Relaxed structures from a DFT study of a free-standing (100) film of 8 cation layers cut from anatase (I41/amd) TiO2; at -2% biaxial strain, bare

They can include metastable forms, forms that only their symmetry keeps from distorting, and reference structures, such as a clean host or a free molecule. Many lattices were held, and may come from another functional. Learned potentials proposed many of the starting structures, and made any amorphous part.

A bulk crystal (TiO2), relaxed in r2SCAN+rVV10 with the lattice of the film's plane held:
{"group": "Imma", "cell": {"a": 3.699, "b": 3.836, "c": 9.339}, "sites": [["O", "4e", 0, 0.25, 0.3355], ["O", "4e", 0, 0.25, 0.9144], ["Ti", "4e", 0, 0.25, 0.1213]]}

A film (32 O and 16 Ti atoms), relaxed in r2SCAN+rVV10:
48
Lattice="3.6992 0 0 0 9.3392 0 0 0 27.9" pbc="T T F"
O 1.85 0.326 6.989
O 0.001 1.986 6.991
O 1.851 4.178 7.247
O 0.001 7.472 7.249
Ti 1.85 2.384 7.363
Ti 0.001 9.266 7.362
Ti 1.851 4.632 9.039
Ti 0.001 7.02 9.041
O 0.001 5.034 9.131
O 1.851 6.619 9.134
O 1.851 2.599 9.153
O 0.001 9.053 9.152
O 1.851 0.352 11.089
O 0.001 1.963 11.092
Ti 1.851 2.354 11.141
O 1.851 4.258 11.051
O 0.002 7.396 11.054
Ti 0.001 9.299 11.139
Ti 1.852 4.629 12.931
Ti 0.002 7.032 12.937
O 1.852 2.69 13.008
O 0.002 5.034 12.967
O 1.852 6.627 12.971
O 0.002 8.972 13.007
O 1.852 0.367 14.927
O 0.003 1.961 14.931
O 1.852 4.305 14.888
O 0.003 7.362 14.891
Ti 1.852 2.365 14.964
Ti 0.003 9.302 14.963
O 1.852 2.735 16.845
Ti 1.852 4.638 16.755
O 0.003 5.03 16.805
O 1.852 6.641 16.808
Ti 0.003 7.033 16.76
O 0.002 8.937 16.845
O 1.852 4.396 18.743
O 0.002 7.281 18.746
O 1.852 0.377 18.764
O 0.003 1.962 18.766
Ti 1.852 2.363 18.859
Ti 0.003 9.314 18.857
Ti 1.852 4.612 20.533
Ti 0.002 7.069 20.537
O 0.003 8.864 20.649
O 1.852 2.818 20.65
O 0.002 5.01 20.905
O 1.852 6.671 20.911
